Relaxed structures from a DFT study of atomic I adsorbed on Al/Rh-terminated RhAl(110)

They can include metastable forms and reference structures, such as a clean host or a free molecule. Learned potentials proposed many of the starting structures, and made any amorphous part.

A slab (Al32IRh32), relaxed in rev-vdW-DF2 with the first 32 atoms held:
65
Lattice="10.3569 0 0 -3.4523 9.7646 0 0 0 22.5" pbc="T T F"
Rh 0.863 1.221 6
Al 3.452 1.221 6
Rh 6.042 1.221 6
Al 8.631 1.221 6
Al 0 3.662 6
Rh 2.589 3.662 6
Al 5.178 3.662 6
Rh 7.768 3.662 6
Rh -0.863 6.103 6
Al 1.726 6.103 6
Rh 4.315 6.103 6
Al 6.905 6.103 6
Al -1.726 8.544 6
Rh 0.863 8.544 6
Al 3.452 8.544 6
Rh 6.042 8.544 6
Al 0 0 8.114
Rh 2.589 0 8.114
Al 5.178 0 8.114
Rh 7.768 0 8.114
Rh -0.863 2.441 8.114
Al 1.726 2.441 8.114
Rh 4.315 2.441 8.114
Al 6.905 2.441 8.114
Al -1.726 4.882 8.114
Rh 0.863 4.882 8.114
Al 3.452 4.882 8.114
Rh 6.042 4.882 8.114
Rh -2.589 7.324 8.114
Al 0 7.324 8.114
Rh 2.589 7.324 8.114
Al 5.179 7.324 8.114
Rh 0.872 1.218 10.19
Rh 6.034 1.225 10.185
Al 8.623 1.226 10.241
Al 0 3.663 10.238
Rh 2.596 3.657 10.186
Al 5.178 3.662 10.248
Rh 7.761 3.668 10.185
Rh -0.871 6.111 10.196
Al 1.734 6.097 10.24
Rh 4.322 6.098 10.185
Rh 0.853 8.549 10.196
Al 3.451 8.543 10.238
Rh 6.047 8.536 10.19
Al 3.452 1.221 10.265
Al 6.904 6.103 10.265
Al -1.727 8.545 10.253
Rh 7.749 0.002 12.244
Rh 9.486 2.458 12.243
Rh 0.862 4.872 12.241
Rh 2.598 7.327 12.241
Rh 4.317 2.446 12.264
Rh 6.038 4.879 12.264
Rh -2.592 7.375 12.304
Rh -0.913 9.75 12.304
Al 10.289 0.048 12.393
Al 1.719 2.443 12.437
Al 6.909 2.438 12.432
Al -1.725 4.895 12.423
Al 3.442 4.89 12.431
Al 0.062 7.279 12.421
Al 5.175 7.33 12.437
Al 1.714 9.759 12.423
I -1.516 8.396 14.667

A slab (Al32IRh32), relaxed in rev-vdW-DF2 with the first 32 atoms held:
65
Lattice="10.3569 0 0 -3.4523 9.7646 0 0 0 22.5" pbc="T T F"
Rh 0.863 1.221 6
Al 3.452 1.221 6
Rh 6.042 1.221 6
Al 8.631 1.221 6
Al 0 3.662 6
Rh 2.589 3.662 6
Al 5.178 3.662 6
Rh 7.768 3.662 6
Rh -0.863 6.103 6
Al 1.726 6.103 6
Rh 4.315 6.103 6
Al 6.905 6.103 6
Al -1.726 8.544 6
Rh 0.863 8.544 6
Al 3.452 8.544 6
Rh 6.042 8.544 6
Al 0 0 8.114
Rh 2.589 0 8.114
Al 5.178 0 8.114
Rh 7.768 0 8.114
Rh -0.863 2.441 8.114
Al 1.726 2.441 8.114
Rh 4.315 2.441 8.114
Al 6.905 2.441 8.114
Al -1.726 4.882 8.114
Rh 0.863 4.882 8.114
Al 3.452 4.882 8.114
Rh 6.042 4.882 8.114
Rh -2.589 7.324 8.114
Al 0 7.324 8.114
Rh 2.589 7.324 8.114
Al 5.179 7.324 8.114
Rh 0.855 1.226 10.181
Al 3.448 1.22 10.239
Rh 6.044 1.216 10.189
Rh 2.592 3.661 10.188
Al 5.185 3.661 10.242
Rh 7.774 3.657 10.185
Rh -0.858 6.102 10.189
Al 1.725 6.097 10.248
Rh 4.304 6.111 10.188
Al 6.908 6.097 10.242
Al -1.727 8.548 10.239
Rh 0.874 8.536 10.213
Al 3.458 8.548 10.248
Rh 6.043 8.542 10.188
Al 8.634 1.224 10.252
Al -0.002 3.658 10.252
Rh 2.587 0.002 12.232
Rh 7.778 0.001 12.248
Rh 4.326 2.432 12.247
Rh 0.865 4.872 12.248
Rh 6.054 4.873 12.244
Rh -2.577 7.317 12.247
Rh -0.858 2.438 12.268
Rh 2.666 7.269 12.278
Al 0.009 0.002 12.439
Al 5.169 0.009 12.425
Al 1.728 2.432 12.439
Al 6.915 2.446 12.447
Al 3.486 4.851 12.42
Al 8.63 4.871 12.447
Al -0.011 7.329 12.425
Al 5.22 7.302 12.42
I 1.791 7.896 14.782
